Relaxed point defects in Si2Se (Cmcm)

Each is one defect in a periodic cell, named by the atoms that it adds and removes. Nearby atoms may have rearranged, and its site needn't be the most stable one. Unless it was free, the lattice is the bulk crystal's, which may come from another functional.

One interstitial N atom (NSe18Si36, charge -2, atomic moments summing to 0.5 μB), loosely relaxed in r2SCAN+rVV10:
55
Lattice="0 0 10.8172 -5.8629 -9.7253 0 5.8629 -9.7253 0" pbc="T T T"
Se -0.026 -13.221 0.904
N -3.906 -10.322 0.898
Si -5.543 -9.244 0.899
Si -2.269 -9.243 0.903
Si 1.952 -8.988 0.902
Si -0.127 -7.801 0.893
Si 4.031 -7.805 0.91
Si -3.906 -7.509 0.9
Se 1.954 -3.56 0.899
Se -1.931 -3.495 0.9
Si -3.902 -11.495 2.37
Se -1.982 -15.987 2.691
Se 1.946 -15.843 2.749
Si 0.046 -11.786 2.737
Si 3.861 -11.784 2.732
Si 1.953 -10.442 2.694
Se 0.005 -6.263 2.68
Si -1.842 -10.459 2.806
Si -0.104 -0.741 2.809
Si -0.022 -18.705 4.54
Se 0.016 -13.25 4.533
Si -1.926 -8.986 4.546
Si 1.955 -9.011 4.515
Si -3.906 -7.679 4.483
Si 0.01 -7.657 4.522
Si 3.898 -7.655 4.534
Se -1.994 -3.519 4.528
Se 1.937 -3.448 4.45
Se 1.955 -15.964 6.31
Se -2.014 -15.901 6.32
Si -3.907 -11.903 6.31
Si -0.016 -11.758 6.313
Si 3.926 -11.758 6.31
Si -2.007 -10.465 6.312
Si 1.955 -10.457 6.311
Se 0.063 -6.172 6.302
Si 0.054 -0.74 6.311
Si -0.026 -18.711 8.076
Se 0.036 -13.246 8.093
Si -1.929 -8.978 8.081
Si 1.954 -9.011 8.107
Si -3.908 -7.679 8.137
Si 0.013 -7.652 8.088
Si 3.9 -7.66 8.1
Se -1.975 -3.525 8.089
Se 1.966 -3.447 8.174
Si -1.848 -10.466 9.812
Si -0.11 -0.735 9.814
Se -1.955 -15.991 9.941
Se 1.968 -15.841 9.87
Si 0.048 -11.785 9.889
Si 3.863 -11.785 9.884
Si 1.956 -10.442 9.928
Se 0.036 -6.257 9.929
Si -3.911 -11.505 10.231

One interstitial N atom (NSe18Si36, atomic moments summing to 0.4 μB), loosely relaxed in r2SCAN+rVV10:
55
Lattice="0 0 10.8172 -5.8629 -9.7253 0 5.8629 -9.7253 0" pbc="T T T"
Si 0.007 -18.158 0.389
Si -3.79 -7.455 0.841
Se 0.015 -13.251 0.903
Si -1.98 -9.014 0.896
Si 2.015 -9.01 0.91
Si 0.016 -7.738 0.91
Si 3.826 -7.448 0.886
Se -2.006 -3.669 0.932
Se 2.042 -3.67 0.931
N 0.017 -0.379 0.883
Si 0.017 -0.952 2.536
Se 1.997 -15.866 2.744
Si -3.857 -11.902 2.725
Si 3.887 -11.904 2.728
Si 0.014 -11.768 2.686
Si -1.964 -10.478 2.692
Si 1.994 -10.48 2.7
Se 0.004 -6.269 2.71
Se -2.004 -15.853 2.785
Si 0.027 -18.821 4.348
Se 0.013 -13.212 4.508
Si -1.945 -9.038 4.496
Si 1.99 -9.04 4.505
Si -3.903 -7.726 4.455
Si 0.023 -7.732 4.509
Si 3.95 -7.727 4.476
Se -1.946 -3.565 4.57
Se 1.954 -3.562 4.565
Se -1.852 -16.042 6.32
Se 1.893 -16.04 6.297
Si -3.916 -11.771 6.319
Si 0.019 -11.76 6.32
Si 3.954 -11.768 6.328
Si -1.954 -10.46 6.313
Si 1.991 -10.459 6.324
Se 0.02 -6.273 6.316
Si 0.024 -0.649 6.39
Se 2.014 -3.607 8.041
Se 0.026 -13.222 8.121
Si -1.96 -9.036 8.129
Si 1.984 -9.032 8.138
Si 0.012 -7.731 8.126
Se -1.955 -3.592 8.052
Si -3.895 -7.677 8.178
Si 3.919 -7.674 8.2
Si 0.008 -18.737 8.535
Se 2.154 -15.768 9.829
Se -2.105 -15.766 9.858
Si -3.816 -11.977 9.902
Si 3.843 -11.963 9.914
Si 0.014 -11.772 9.936
Si -1.967 -10.488 9.927
Si 1.992 -10.481 9.936
Se 0.019 -6.275 9.927
Si 0.015 -1.124 10.105

One interstitial P atom (PSe18Si36, charge -3), loosely relaxed in r2SCAN+rVV10:
55
Lattice="0 0 10.8172 -5.8629 -9.7253 0 5.8629 -9.7253 0" pbc="T T T"
Si 3.769 -7.656 0.733
Se 1.936 -3.518 0.841
Si -0.072 -18.691 0.871
Se -0.011 -13.287 0.944
Si -1.819 -9.014 0.891
Si -3.857 -7.762 0.881
Se -1.978 -3.516 0.887
Si 0.311 -7.918 1.072
Si 2.121 -9.332 1.308
Se -1.922 -15.959 2.626
Si -3.937 -11.767 2.648
Si -0.042 -0.729 2.647
Se 1.985 -15.992 2.674
Si -1.941 -10.501 2.664
Se 0.002 -6.29 2.689
Si -0.05 -11.927 2.836
Si 3.927 -11.898 2.794
Si 1.927 -10.756 3.012
Si 0.015 -7.775 4.414
Si 3.868 -7.717 4.384
Si -0.031 -18.752 4.458
Si -1.954 -9.059 4.461
Si -3.912 -7.734 4.474
Se 1.956 -3.506 4.458
Si 1.961 -9.1 4.608
Se -1.852 -3.599 4.612
Se -0.091 -13.339 4.671
Se -0.043 -6.26 6.107
Se -1.988 -15.964 6.203
Se 1.956 -16.002 6.295
Si -3.893 -11.755 6.259
Si 3.819 -11.69 6.318
Si -1.91 -10.478 6.277
Si -0.009 -0.732 6.273
Si 0.12 -11.706 6.378
Si 1.988 -10.23 6.643
Si -0.155 -7.534 7.985
Si -0.053 -18.739 8.067
Se -0.043 -13.212 8.149
Se 3.782 -13.148 8.112
Si -1.97 -9.036 8.067
Si -3.931 -7.747 8.099
Si 3.984 -7.532 8.121
Se 1.936 -3.477 8.066
Si 1.891 -8.494 8.706
Se -0.332 -5.799 9.4
Se -1.347 -15.734 9.717
Si -3.918 -11.74 9.881
Si 3.86 -11.709 9.922
Si -1.929 -10.445 9.906
Se -3.756 -6.296 9.905
Si -0.022 -0.698 9.898
Si 0.025 -11.771 9.975
Si 1.931 -10.375 10.066
P 1.575 -6.817 10.424

One interstitial P atom (PSe18Si36, charge -1), relaxed in r2SCAN+rVV10:
55
Lattice="0 0 10.8172 -5.8629 -9.7253 0 5.8629 -9.7253 0" pbc="T T T"
Se -0.752 -14.367 0.243
Si 0.01 -18.66 0.888
Si -1.953 -8.954 0.935
Si 1.957 -8.984 0.941
Si 3.889 -7.666 0.931
Si -3.895 -7.622 0.904
Si 0.005 -7.642 0.919
Se -1.755 -3.416 0.895
P 0.649 -12.842 1.022
Se 1.997 -3.39 0.955
Se -1.863 -15.883 2.687
Se 2.007 -15.885 2.709
Si -3.968 -11.668 2.746
Si 3.883 -11.7 2.712
Se 0.056 -6.174 2.719
Si -0.054 -0.617 2.722
Si -0.06 -11.669 2.796
Si -2.014 -10.361 2.765
Si 1.903 -10.397 2.758
Si -0.02 -18.638 4.531
Se -0.021 -13.226 4.519
Si 1.962 -8.944 4.543
Si -3.912 -7.597 4.537
Si 0.003 -7.629 4.53
Si 3.881 -7.601 4.527
Se -1.933 -3.461 4.497
Se 1.958 -3.454 4.51
Si -1.973 -8.928 4.557
Se 1.98 -15.866 6.341
Se -1.888 -15.844 6.312
Si 0.036 -11.791 6.333
Si -3.875 -11.728 6.317
Si 3.932 -11.718 6.3
Si -1.897 -10.435 6.31
Si 1.944 -10.449 6.281
Se 0.026 -6.153 6.326
Si 0.037 -0.681 6.293
Si 2.034 -8.965 8.03
Si 3.981 -7.708 7.981
Si 0.107 -18.691 8.089
Si -1.856 -9.013 8.117
Si -3.792 -7.67 8.089
Si 0.063 -7.647 8.104
Se -1.936 -3.439 8.115
Se 1.973 -3.448 8.138
Se -0.009 -13.172 8.221
Se 3.353 -6.477 9.823
Se 1.912 -15.949 9.874
Si -3.836 -11.701 9.936
Si 3.978 -11.688 9.907
Si 2.049 -10.318 9.879
Se -0.153 -6.201 9.918
Si 0.075 -0.656 9.91
Si 0.134 -11.66 9.994
Si -1.865 -10.407 9.964

One interstitial P atom (PSe18Si36, charge +1), relaxed in r2SCAN+rVV10:
55
Lattice="0 0 10.8172 -5.8629 -9.7253 0 5.8629 -9.7253 0" pbc="T T T"
Se -0.068 -14.762 0.145
Si 0.004 -18.698 0.902
P 0.033 -12.8 0.86
Si -1.918 -9.019 0.942
Si 1.914 -9.025 0.947
Si 0 -7.646 0.928
Se -2.023 -3.471 0.91
Se 1.998 -3.472 0.909
Si -3.861 -7.711 0.965
Si 3.863 -7.725 0.98
Se -1.964 -15.943 2.731
Se 2.01 -15.943 2.731
Si -3.923 -11.751 2.726
Si 3.897 -11.75 2.729
Se 0.016 -6.176 2.712
Si -0.012 -0.689 2.714
Si -1.969 -10.431 2.755
Si 1.937 -10.437 2.761
Si -0.021 -11.746 2.873
Si -0.004 -18.702 4.525
Si -1.953 -8.965 4.533
Si 1.941 -8.964 4.537
Si -3.907 -7.656 4.541
Si 3.9 -7.658 4.539
Si -0.004 -7.628 4.523
Se -1.947 -3.491 4.521
Se 1.938 -3.494 4.516
Se -0.018 -13.295 4.555
Se -1.928 -15.894 6.323
Se 1.947 -15.9 6.323
Si -3.899 -11.757 6.318
Si 0.014 -11.769 6.306
Si 3.918 -11.754 6.322
Si -1.936 -10.449 6.299
Si 1.954 -10.445 6.3
Se 0.005 -6.159 6.319
Si 0.01 -0.703 6.319
Si 0.01 -18.714 8.13
Se 0.034 -13.181 8.138
Si -1.938 -8.975 8.071
Si 1.958 -8.966 8.071
Si -3.891 -7.687 8.062
Si 3.914 -7.68 8.057
Si 0.006 -7.629 8.106
Se -1.937 -3.487 8.127
Se 1.967 -3.488 8.125
Si 0.018 -11.588 9.801
Si -3.891 -11.746 9.914
Si 3.911 -11.747 9.918
Si -1.977 -10.364 9.895
Si 2.004 -10.355 9.894
Se -3.579 -6.318 9.923
Se 3.52 -6.339 9.937
Se -0.008 -6.195 9.937
Si 0.01 -0.706 9.932

One interstitial P atom (PSe18Si36, charge -2, atomic moments summing to 0.4 μB), loosely relaxed in r2SCAN+rVV10:
55
Lattice="0 0 10.8172 -5.8629 -9.7253 0 5.8629 -9.7253 0" pbc="T T T"
Si -0.068 -18.574 0.913
Se 0.016 -13.203 0.892
P -3.934 -10.195 0.864
Si 1.946 -8.983 0.905
Si -1.931 -8.869 0.891
Si 0.038 -7.621 0.882
Si 3.838 -7.597 0.934
Si -3.922 -7.452 0.907
Se 1.969 -3.885 0.891
Se -1.956 -3.475 0.918
Si -3.916 -11.987 2.608
Si -2.027 -10.46 2.614
Si 0.066 -0.728 2.632
Si -0.031 -11.725 2.696
Si 3.925 -11.735 2.733
Si 1.95 -10.425 2.694
Se -0.002 -6.188 2.718
Se -2.011 -15.889 2.772
Se 1.931 -15.777 2.79
Si 0.071 -18.766 4.471
Se -0.069 -13.193 4.509
Si -1.977 -9.044 4.455
Si 1.974 -8.999 4.496
Si -0.012 -7.72 4.468
Si 3.954 -7.716 4.5
Si -3.888 -7.65 4.478
Se 1.826 -3.659 4.548
Se -2.032 -3.484 4.539
Se -1.923 -16.005 6.332
Se 1.958 -15.954 6.315
Si -3.903 -11.902 6.302
Si -0.014 -11.729 6.306
Si 3.935 -11.728 6.322
Si -2.013 -10.454 6.299
Si 1.96 -10.425 6.313
Se -0.027 -6.288 6.296
Si 0.068 -0.725 6.325
Se 2.118 -3.696 8.027
Se 0.094 -13.21 8.087
Si 1.94 -9.002 8.13
Si -0.043 -7.723 8.129
Se -1.867 -3.466 8.119
Si 0.027 -18.766 8.173
Si -2.021 -9.046 8.151
Si -3.923 -7.651 8.15
Si 3.923 -7.718 8.156
Se 1.971 -15.78 9.841
Se -1.97 -15.905 9.903
Si -0.008 -11.739 9.894
Si 3.956 -11.721 9.932
Si 1.967 -10.426 9.933
Se 0.032 -6.18 9.866
Si -3.904 -12.023 9.957
Si -2.024 -10.471 9.982
Si 0.094 -0.73 10.012

One interstitial P atom (PSe18Si36, atomic moments summing to 0.6 μB), loosely relaxed in r2SCAN+rVV10:
55
Lattice="0 0 10.8172 -5.8629 -9.7253 0 5.8629 -9.7253 0" pbc="T T T"
Se -0.53 -14.532 0.268
Si 0.002 -18.702 0.893
P 0.542 -12.79 0.946
Si -1.953 -8.997 0.933
Si 1.926 -9.017 0.948
Si -3.896 -7.675 0.918
Si -0.012 -7.66 0.921
Se -1.899 -3.45 0.906
Se 1.993 -3.477 0.912
Si 3.869 -7.722 0.959
Se -1.92 -15.957 2.732
Se 1.987 -15.93 2.711
Si -3.942 -11.746 2.723
Si 3.884 -11.73 2.733
Si -1.992 -10.426 2.74
Se 0.023 -6.19 2.714
Si -0.029 -0.68 2.713
Si -0.028 -11.72 2.845
Si 1.915 -10.416 2.776
Si -0.014 -18.698 4.526
Se -0.019 -13.284 4.541
Si -1.967 -8.98 4.535
Si -3.913 -7.652 4.525
Si -0.013 -7.645 4.523
Se -1.951 -3.496 4.508
Se 1.942 -3.5 4.506
Si 1.94 -8.964 4.557
Si 3.884 -7.657 4.552
Se -1.885 -15.881 6.32
Se 1.978 -15.92 6.325
Si -3.897 -11.767 6.312
Si 0.016 -11.805 6.329
Si 3.914 -11.756 6.31
Si -1.925 -10.467 6.302
Si 1.936 -10.469 6.296
Se -0.001 -6.17 6.316
Si 0.014 -0.718 6.305
Si 1.999 -8.96 8.031
Si 3.954 -7.71 8.013
Si 0.063 -18.724 8.105
Si -1.895 -9.024 8.096
Si -3.837 -7.703 8.08
Si 0.025 -7.651 8.1
Se -1.957 -3.479 8.122
Se 1.958 -3.495 8.124
Se -0.009 -13.191 8.2
Se 2.023 -15.994 9.888
Si -3.856 -11.751 9.916
Si 3.949 -11.724 9.905
Si 0.113 -11.609 9.894
Si -1.91 -10.412 9.935
Si 2.05 -10.316 9.87
Se 3.372 -6.46 9.875
Se -0.135 -6.217 9.924
Si 0.053 -0.701 9.917

One interstitial Zn atom (Se18Si36Zn, charge +2), relaxed in r2SCAN+rVV10:
55
Lattice="0 0 10.8172 -5.8629 -9.7253 0 5.8629 -9.7253 0" pbc="T T T"
Si -0.006 -18.675 0.905
Se 0.056 -13.18 0.905
Se -3.566 -13.113 0.9
Si -2.014 -9.015 0.909
Si 1.983 -8.966 0.9
Si -0.043 -7.772 0.912
Si -3.926 -7.618 0.903
Si 3.907 -7.612 0.9
Zn 0.164 -4.401 0.865
Se -2.073 -3.446 0.9
Se -1.979 -15.885 2.704
Se 1.909 -15.886 2.702
Si 0.028 -11.738 2.73
Si -1.906 -10.388 2.745
Si 1.959 -10.388 2.714
Se -0.157 -6.25 2.661
Si 0.024 -0.668 2.701
Si -3.862 -11.679 2.807
Si 3.922 -11.691 2.783
Si 0.043 -18.678 4.514
Se 0.009 -13.202 4.514
Si -1.917 -8.922 4.526
Si 2.018 -8.941 4.514
Si -3.877 -7.606 4.512
Si 3.96 -7.612 4.51
Se -1.963 -3.473 4.52
Se 1.953 -3.485 4.518
Si 0.061 -7.63 4.577
Se -1.898 -15.883 6.311
Se 1.975 -15.873 6.312
Si -3.897 -11.726 6.312
Si 0.015 -11.731 6.308
Si 3.926 -11.721 6.312
Si -1.932 -10.397 6.309
Si 1.962 -10.393 6.312
Se 0.058 -6.104 6.311
Si 0.017 -0.678 6.31
Si 0.054 -7.633 8.035
Si 0.036 -18.681 8.108
Se 0.013 -13.193 8.107
Si -1.926 -8.928 8.096
Si 2.013 -8.938 8.11
Si -3.885 -7.609 8.11
Si 3.955 -7.611 8.112
Se -1.952 -3.477 8.105
Se 1.968 -3.481 8.101
Si -3.858 -11.673 9.814
Si 3.923 -11.689 9.838
Se -2 -15.879 9.918
Se 1.876 -15.889 9.92
Si 0.029 -11.737 9.898
Si -1.904 -10.384 9.885
Si 1.961 -10.386 9.905
Si 0.025 -0.666 9.925
Se -0.231 -6.27 9.961

One interstitial Zn atom (Se18Si36Zn), loosely relaxed in r2SCAN+rVV10:
55
Lattice="0 0 10.8172 -5.8629 -9.7253 0 5.8629 -9.7253 0" pbc="T T T"
Se -3.203 -13.503 0.442
Si -0.013 -18.723 0.947
Se 0.246 -13.18 0.888
Si -2.007 -9.024 0.882
Si 1.935 -8.966 0.897
Si -3.932 -7.661 0.91
Si -0.046 -7.688 0.863
Si 3.904 -7.663 0.922
Se -1.864 -3.431 0.945
Zn 0.532 -3.463 1.402
Se -0.02 -6.196 2.648
Se -1.963 -15.882 2.704
Se 1.952 -15.912 2.705
Si -0.099 -11.743 2.691
Si -2.128 -10.496 2.664
Si 1.829 -10.372 2.72
Si 3.819 -11.625 2.804
Si -4.178 -11.684 2.868
Si -0.126 -0.53 2.879
Si -2.012 -8.993 4.442
Se 0.003 -13.207 4.488
Si 1.908 -8.925 4.515
Si -3.947 -7.629 4.526
Si -0.068 -7.639 4.497
Se -1.967 -3.455 4.511
Si -0.117 -18.541 4.628
Si 3.821 -7.532 4.576
Se 1.996 -3.5 4.551
Si -3.908 -11.724 6.24
Se 1.96 -15.894 6.332
Si -0.005 -11.743 6.288
Si 3.916 -11.711 6.312
Si -1.951 -10.405 6.265
Si 1.942 -10.41 6.29
Se -0.034 -6.158 6.277
Si 0.012 -0.674 6.301
Se -2.015 -15.849 6.404
Se 1.936 -3.477 7.977
Se 0.01 -13.199 8.098
Si -1.901 -8.962 8.066
Si 1.997 -8.971 8.088
Si -3.868 -7.652 8.116
Si 3.985 -7.72 8.099
Si 0.036 -7.64 8.065
Se -1.945 -3.461 8.111
Si 0.085 -18.767 8.153
Si -3.741 -11.86 9.801
Se -1.943 -15.997 9.885
Se 1.932 -15.925 9.926
Si 0.07 -11.731 9.889
Si 3.987 -11.686 9.867
Si -1.893 -10.409 9.856
Si 2.004 -10.396 9.904
Se -0.038 -6.212 9.892
Si 0.143 -0.754 9.985

One interstitial Zn atom (Se18Si36Zn, charge +1, atomic moments summing to 0.4 μB), relaxed in r2SCAN+rVV10:
55
Lattice="0 0 10.8172 -5.8629 -9.7253 0 5.8629 -9.7253 0" pbc="T T T"
Si 0.015 -18.707 0.897
Zn -1.93 -14.141 0.89
Se 0.247 -13.124 0.894
Si -1.955 -8.961 0.902
Si 1.931 -8.989 0.906
Si 3.9 -7.711 0.903
Si -3.912 -7.635 0.893
Si -0.003 -7.633 0.895
Se -1.941 -3.46 0.899
Se 1.742 -3.401 0.904
Se -1.946 -15.952 2.668
Se 1.972 -15.912 2.7
Si 3.911 -11.739 2.724
Si -1.957 -10.4 2.702
Si 1.978 -10.385 2.731
Se -0.004 -6.181 2.701
Si -0.028 -0.651 2.727
Si -3.934 -11.678 2.788
Si 0.022 -11.686 2.791
Si 0.002 -18.678 4.541
Se 0.006 -13.231 4.497
Si -1.952 -8.97 4.519
Si 1.944 -8.957 4.541
Si -3.905 -7.636 4.515
Si -0.003 -7.631 4.514
Se -1.943 -3.484 4.509
Se 1.98 -3.507 4.491
Si 3.902 -7.669 4.619
Se 1.977 -15.897 6.313
Se -1.946 -15.84 6.311
Si -3.898 -11.77 6.299
Si -0.004 -11.767 6.312
Si 3.912 -11.738 6.307
Si -1.952 -10.429 6.307
Si 1.94 -10.433 6.31
Se -0.007 -6.169 6.313
Si 0.022 -0.71 6.303
Si 3.936 -7.673 8
Si 0.026 -18.688 8.074
Se -0.02 -13.226 8.123
Si -1.939 -8.971 8.096
Si 1.968 -8.953 8.074
Si -3.892 -7.637 8.109
Si 0.011 -7.636 8.108
Se -1.959 -3.482 8.107
Se 1.951 -3.501 8.12
Si -3.922 -11.683 9.828
Si 0.035 -11.674 9.826
Se 1.934 -15.898 9.912
Si 3.918 -11.737 9.892
Si -1.944 -10.397 9.917
Si 1.993 -10.375 9.889
Se -0.043 -6.175 9.913
Si -0.014 -0.656 9.889
Se -2.044 -15.952 9.955

One interstitial Ni atom (NiSe18Si36, charge +2, atomic moments summing to 1.7 μB), loosely relaxed in r2SCAN+rVV10:
55
Lattice="0 0 10.8172 -5.8629 -9.7253 0 5.8629 -9.7253 0" pbc="T T T"
Si 0.089 -18.79 0.896
Se -0.02 -13.246 0.892
Si -2.027 -9.068 0.894
Si 1.963 -9.003 0.894
Si -0.079 -7.756 0.9
Si 4 -7.758 0.892
Si -3.901 -7.629 0.886
Ni 1.963 -6.189 0.897
Se -2.007 -3.516 0.9
Se 1.849 -3.513 0.894
Se -1.949 -15.932 2.632
Se 0.002 -6.199 2.633
Se 1.96 -15.916 2.699
Si 0.01 -11.784 2.69
Si 3.908 -11.784 2.698
Si -1.947 -10.475 2.713
Si 1.959 -10.445 2.705
Si 0.005 -0.747 2.717
Si -3.901 -11.802 2.755
Si 0.006 -18.704 4.485
Se 0.017 -13.232 4.496
Si -1.963 -8.984 4.483
Si 1.955 -9.008 4.504
Si 0.02 -7.675 4.519
Si 3.888 -7.67 4.527
Si -3.908 -7.645 4.513
Se -1.96 -3.516 4.499
Se 1.963 -3.528 4.54
Se -1.955 -15.904 6.308
Se 1.958 -15.907 6.309
Si -0.003 -11.775 6.301
Si 3.916 -11.777 6.298
Si -3.908 -11.739 6.301
Si 1.957 -10.454 6.304
Si -1.935 -10.418 6.302
Se 0.003 -6.185 6.298
Si -0.019 -0.69 6.302
Si 0.004 -18.705 8.12
Se 0.004 -13.231 8.106
Si -1.965 -8.985 8.12
Si 1.951 -9.007 8.102
Si 0.016 -7.673 8.082
Si 3.885 -7.672 8.086
Si -3.911 -7.648 8.101
Se -1.969 -3.503 8.108
Se 1.944 -3.528 8.064
Si -3.906 -11.803 9.849
Se 1.958 -15.901 9.901
Si 0.008 -11.784 9.913
Si 3.907 -11.784 9.918
Si -1.952 -10.476 9.891
Si 1.957 -10.445 9.901
Si 0.004 -0.745 9.891
Se -1.952 -15.925 9.976
Se -0.002 -6.208 9.975

One interstitial Ni atom (NiSe18Si36, charge +4), relaxed in r2SCAN+rVV10:
55
Lattice="0 0 10.8172 -5.8629 -9.7253 0 5.8629 -9.7253 0" pbc="T T T"
Si 0.074 -18.771 0.883
Se -0.032 -13.261 0.891
Si -2.004 -9.06 0.903
Si 1.982 -9.086 0.895
Si -0.022 -7.801 0.912
Si 3.95 -7.786 0.883
Si -3.899 -7.632 0.894
Ni 1.959 -6.135 0.894
Se -2.013 -3.522 0.899
Se 1.778 -3.492 0.892
Se -2.05 -15.907 2.584
Se 0.082 -6.214 2.619
Se 1.913 -15.905 2.69
Si -3.891 -11.782 2.74
Si 0.022 -11.819 2.698
Si 3.936 -11.807 2.704
Si -1.928 -10.47 2.713
Si 1.969 -10.489 2.716
Si 0.007 -0.719 2.709
Si -0.019 -18.681 4.473
Se 0.012 -13.263 4.505
Si -1.948 -8.968 4.469
Si 1.953 -9.044 4.505
Si 0.049 -7.661 4.528
Si -3.917 -7.633 4.498
Si 3.846 -7.646 4.508
Se -1.926 -3.528 4.509
Se 1.969 -3.486 4.54
Se -1.959 -15.896 6.291
Se 1.982 -15.913 6.3
Si -0.009 -11.804 6.3
Si 3.928 -11.795 6.305
Si -3.909 -11.702 6.299
Si 1.954 -10.478 6.309
Si -1.917 -10.386 6.303
Se 0.036 -6.186 6.315
Si -0.04 -0.651 6.301
Si -0.013 -18.674 8.131
Se -0.053 -13.264 8.097
Si -1.944 -8.969 8.134
Si 1.957 -9.038 8.108
Si 0.047 -7.657 8.104
Si -3.907 -7.63 8.107
Si 3.847 -7.646 8.08
Se -1.977 -3.529 8.104
Se 1.912 -3.49 8.061
Se 2.035 -15.902 9.915
Si -3.906 -11.785 9.858
Si 0 -11.818 9.899
Si 3.919 -11.811 9.906
Si -1.949 -10.464 9.9
Si 1.949 -10.491 9.896
Si -0.009 -0.729 9.887
Se -2.037 -15.914 9.993
Se 0.1 -6.193 10.028

One interstitial Ni atom (NiSe18Si36), loosely relaxed in r2SCAN+rVV10:
55
Lattice="0 0 10.8172 -5.8629 -9.7253 0 5.8629 -9.7253 0" pbc="T T T"
Si 0.004 -18.829 0.901
Se 0.08 -13.243 0.901
Si -1.954 -9.014 0.9
Si 1.942 -9.01 0.905
Si -3.924 -7.725 0.902
Si -0.002 -7.677 0.903
Si 3.933 -7.74 0.9
Se 2.147 -3.568 0.898
Se -1.676 -3.379 0.901
Ni 0.438 -1.872 0.909
Se -1.915 -15.974 2.687
Se 1.966 -15.95 2.68
Si -3.922 -11.76 2.716
Si -0.027 -11.777 2.705
Si -1.972 -10.446 2.708
Si 1.907 -10.438 2.712
Se 0.012 -6.222 2.711
Si 3.876 -11.716 2.785
Si -0.041 -0.697 2.831
Se -0.024 -13.237 4.505
Si -1.937 -9.005 4.511
Si 1.97 -8.996 4.515
Si 0.015 -7.676 4.519
Si 3.92 -7.657 4.523
Si -3.864 -7.641 4.512
Se -1.998 -3.518 4.519
Se 1.937 -3.524 4.503
Si 0.035 -18.663 4.56
Se -1.979 -15.906 6.316
Se 2 -15.893 6.304
Si -3.918 -11.793 6.31
Si -0.009 -11.778 6.311
Si 3.898 -11.774 6.315
Si -1.963 -10.453 6.31
Si 1.949 -10.447 6.311
Se 0.004 -6.204 6.311
Si 0.004 -0.722 6.31
Si 0.036 -18.662 8.064
Se -0.012 -13.237 8.116
Si -1.939 -9.002 8.108
Si 1.969 -8.999 8.109
Si 0.016 -7.677 8.102
Si 3.918 -7.658 8.105
Si -3.865 -7.637 8.1
Se -1.993 -3.517 8.108
Se 1.946 -3.532 8.108
Si 3.878 -11.711 9.839
Si -0.032 -0.701 9.793
Se -1.92 -15.968 9.937
Se 1.969 -15.952 9.939
Si -3.918 -11.767 9.896
Si -0.025 -11.776 9.916
Si -1.971 -10.446 9.909
Si 1.909 -10.436 9.915
Se 0.019 -6.222 9.911

One interstitial Al atom (AlSe18Si36, charge +3), loosely relaxed in r2SCAN+rVV10:
55
Lattice="0 0 10.8172 -5.8629 -9.7253 0 5.8629 -9.7253 0" pbc="T T T"
Si 0.074 -18.789 0.863
Al -1.955 -14.355 0.895
Se 0.17 -13.217 0.892
Si 1.886 -9.061 0.934
Si -1.953 -9.003 0.9
Si 3.913 -7.896 0.899
Si -3.891 -7.658 0.891
Si -0.014 -7.658 0.899
Se -1.954 -3.525 0.899
Se 1.783 -3.49 0.898
Se -1.576 -16.068 2.616
Se 2.077 -15.928 2.687
Si 3.895 -11.81 2.725
Si 1.952 -10.472 2.739
Si -1.97 -10.433 2.705
Se 0.089 -6.198 2.693
Si -0.048 -0.716 2.708
Si -3.932 -11.723 2.808
Si -0.019 -11.746 2.819
Si 0.006 -18.704 4.502
Se -0.001 -13.269 4.532
Si -1.964 -8.99 4.515
Si 1.901 -8.99 4.512
Si -3.901 -7.645 4.5
Si -0.024 -7.64 4.51
Se -1.95 -3.539 4.514
Se 1.943 -3.528 4.514
Si 3.873 -7.706 4.606
Se -1.953 -15.881 6.306
Se 1.965 -15.919 6.302
Si -3.9 -11.774 6.301
Si -0.008 -11.772 6.315
Si 3.908 -11.793 6.305
Si -1.954 -10.449 6.304
Si 1.969 -10.444 6.316
Se -0.007 -6.193 6.315
Si -0.015 -0.719 6.296
Si 3.947 -7.71 8
Si 0.056 -18.716 8.1
Se 0.012 -13.257 8.099
Si -1.944 -8.993 8.096
Si 1.949 -8.979 8.111
Si -3.882 -7.64 8.107
Si -0.006 -7.646 8.115
Se -1.959 -3.537 8.097
Se 1.953 -3.548 8.083
Si -3.887 -11.744 9.791
Si 0.026 -11.722 9.802
Se 1.867 -15.917 9.919
Si 3.923 -11.811 9.888
Si -1.935 -10.43 9.91
Si 2.005 -10.44 9.907
Se -0.133 -6.2 9.924
Si 0.004 -0.747 9.873
Se 3.548 -6.344 9.996

One interstitial Al atom (AlSe18Si36, charge +1), loosely relaxed in r2SCAN+rVV10:
55
Lattice="0 0 10.8172 -5.8629 -9.7253 0 5.8629 -9.7253 0" pbc="T T T"
Si -0.003 -18.71 0.885
Al -1.954 -14.431 0.898
Se 0.148 -13.18 0.894
Si -1.954 -9.001 0.897
Si 1.957 -8.985 0.91
Si -3.907 -7.675 0.898
Si -0.001 -7.675 0.897
Si 3.909 -7.65 0.897
Se -1.954 -3.49 0.897
Se 1.808 -3.453 0.903
Se -1.831 -15.937 2.675
Se 2.034 -15.947 2.701
Si 3.902 -11.766 2.721
Si -1.964 -10.429 2.706
Si 1.972 -10.41 2.717
Se 0.02 -6.221 2.703
Si -0.037 -0.677 2.705
Si -3.936 -11.713 2.795
Si 0.008 -11.72 2.795
Si 0.03 -18.734 4.54
Se -0.007 -13.283 4.483
Si -1.961 -9.01 4.532
Si 1.902 -9.017 4.549
Si -3.905 -7.669 4.511
Si -0.012 -7.671 4.514
Se 1.985 -3.564 4.474
Se -1.951 -3.504 4.507
Si 3.893 -7.962 5.135
Se 1.967 -15.927 6.305
Se -1.952 -15.715 6.307
Si -3.885 -11.851 6.298
Si -0.02 -11.849 6.315
Si 3.91 -11.752 6.306
Si -1.952 -10.489 6.306
Si 1.885 -10.51 6.315
Se -0.01 -6.203 6.307
Si 0.073 -0.786 6.297
Si 3.927 -7.965 7.473
Si 0.054 -18.743 8.064
Se -0.03 -13.287 8.138
Si -1.947 -9.01 8.081
Si 1.927 -9.008 8.072
Si -3.895 -7.669 8.098
Si -0.002 -7.67 8.1
Se 1.964 -3.562 8.13
Se -1.957 -3.504 8.105
Si -3.916 -11.721 9.815
Si 0.028 -11.714 9.82
Se -2.075 -15.935 9.938
Se 1.938 -15.946 9.911
Si 3.915 -11.766 9.892
Si -1.944 -10.43 9.906
Si 1.992 -10.402 9.907
Se -0.074 -6.223 9.911
Si -0.016 -0.685 9.895
